Relaxed structures: P63/mmc Zn(0001) on R-3c InF3(0001)

8 cells of Zn(0001) on 2 of InF3(0001), with [11-20] along [11-20]; the film is strained by −3.3% and −3.3% in the plane and +7.1% along its normal. The learned potential PET-MAD placed the film on the substrate, for up to three pairs of terminations. DFT then relaxed up to 6 Å on each side of the interface, with the rest of the substrate held and the rest of the film rigid, and the same atoms of each slab alone.

The interface (F48In16Zn40), relaxed in r2SCAN+rVV10:
104
Lattice="-2.5413 4.4017 0 -7.6241 -4.4017 0 0 0 44.8" pbc="T T F"
F -7.574 -0.059 7.209
F -2.084 1.088 7.31
F -2.796 3.577 7.315
F -5.333 1.786 7.448
F -6.876 -2.542 7.468
F -4.351 -0.766 7.624
In -8.661 -1.655 8.061
In -4.901 -2.673 8.215
In -2.245 -0.776 8.159
F -8.604 -0.086 9.561
F -5.869 -1.537 9.749
F -0.878 1.467 9.72
F -3.448 3.019 9.708
F -6.116 1.396 9.826
F -3.274 -0.027 9.854
In -5.061 -0.015 10.933
In -0.014 0.021 10.978
F -6.756 -2.97 12.181
F -4.277 -1.467 12.181
F -6.756 0.036 12.181
F -1.673 0.036 12.181
F -4.215 1.431 12.181
F -1.736 2.934 12.181
In -5.083 -2.934 13.416
In -2.541 1.467 13.416
F -5.951 -1.503 14.651
F -8.43 0 14.651
F -3.347 0 14.651
F -5.951 1.503 14.651
F -0.868 1.503 14.651
F -3.409 2.898 14.651
In -7.624 -1.467 15.886
In -2.541 -1.467 15.886
F -6.819 -2.934 17.121
F -9.297 -1.431 17.121
F -4.215 -1.431 17.121
F -6.756 -0.036 17.121
F -1.673 -0.036 17.121
F -4.277 1.467 17.121
In -5.083 0 18.356
In 0 0 18.356
F -5.888 -1.467 19.591
F -8.492 0.036 19.591
F -3.409 0.036 19.591
F -5.951 1.431 19.591
F -0.868 1.431 19.591
F -3.347 2.934 19.591
In -5.088 -2.921 20.839
In -2.539 1.457 20.799
F -6.832 -2.856 21.973
F -4.077 -1.501 21.971
F -4.194 1.468 22.044
F -6.977 -0.026 22.093
F -1.649 0.059 22.062
F -1.822 2.858 22.169
In -4.961 2.966 23.248
In -7.74 -1.544 23.318
F -5.836 -1.534 24.177
F -3.377 -0.013 24.431
F -5.954 1.526 24.383
F -8.117 -3.019 24.729
F -3.506 2.826 24.721
F -8.297 -0.159 24.764
In -5.195 -0.069 25.461
Zn -6.981 -3.735 26.212
Zn -3.3 2.864 26.725
Zn -8.478 -1.476 27.443
Zn -1.905 0.679 27.382
Zn -7.148 0.69 27.549
Zn -5.943 -1.641 27.587
Zn -3.258 -1.475 27.643
Zn -4.436 0.821 27.822
Zn -8.392 -2.978 29.809
Zn -7.157 -0.77 29.822
Zn -4.589 -0.775 29.924
Zn -5.859 1.434 30.044
Zn -5.883 -2.971 30.148
Zn -9.668 -0.76 30.099
Zn -2.018 -0.754 30.07
Zn -3.283 1.453 30.161
Zn -7.125 -3.698 32.55
Zn -8.396 -1.497 32.55
Zn -5.854 -1.497 32.55
Zn -3.313 -1.497 32.55
Zn -7.125 0.703 32.55
Zn -4.584 0.703 32.55
Zn -2.042 0.703 32.55
Zn -3.313 2.904 32.55
Zn -8.392 -2.968 35.077
Zn -5.85 -2.968 35.077
Zn -9.662 -0.767 35.077
Zn -7.121 -0.767 35.077
Zn -4.58 -0.767 35.077
Zn -2.038 -0.767 35.077
Zn -5.85 1.433 35.077
Zn -3.309 1.434 35.077
Zn -7.125 -3.7 37.605
Zn -8.395 -1.499 37.605
Zn -5.854 -1.499 37.605
Zn -3.313 -1.499 37.605
Zn -7.125 0.702 37.605
Zn -4.583 0.702 37.605
Zn -2.042 0.702 37.605
Zn -3.313 2.903 37.605

The strained slab of P63/mmc Zn(0001) alone (Zn40), relaxed in r2SCAN+rVV10:
40
Lattice="-2.5413 4.4017 0 -7.6241 -4.4017 0 0 0 24" pbc="T T F"
Zn -7.153 -3.667 6.911
Zn -8.423 -1.467 6.913
Zn -5.882 -1.467 6.91
Zn -3.341 -1.466 6.91
Zn -7.153 0.734 6.906
Zn -4.611 0.734 6.914
Zn -2.07 0.734 6.906
Zn -3.341 2.935 6.909
Zn -5.885 -2.937 9.441
Zn -9.697 -0.736 9.437
Zn -5.885 1.465 9.438
Zn -3.343 1.465 9.448
Zn -8.426 -2.937 9.455
Zn -7.156 -0.736 9.459
Zn -4.614 -0.736 9.453
Zn -2.073 -0.736 9.452
Zn -7.142 -3.664 11.991
Zn -8.412 -1.463 11.991
Zn -5.871 -1.463 11.991
Zn -3.33 -1.463 11.991
Zn -7.142 0.738 11.991
Zn -4.6 0.738 11.991
Zn -2.059 0.738 11.991
Zn -3.33 2.939 11.991
Zn -8.408 -2.934 14.519
Zn -5.867 -2.934 14.519
Zn -9.679 -0.733 14.519
Zn -7.138 -0.733 14.519
Zn -4.596 -0.733 14.519
Zn -2.055 -0.733 14.519
Zn -5.867 1.468 14.519
Zn -3.325 1.468 14.519
Zn -7.141 -3.666 17.047
Zn -8.412 -1.465 17.047
Zn -5.87 -1.465 17.047
Zn -3.329 -1.465 17.047
Zn -7.141 0.736 17.047
Zn -4.6 0.736 17.047
Zn -2.058 0.736 17.047
Zn -3.329 2.937 17.047
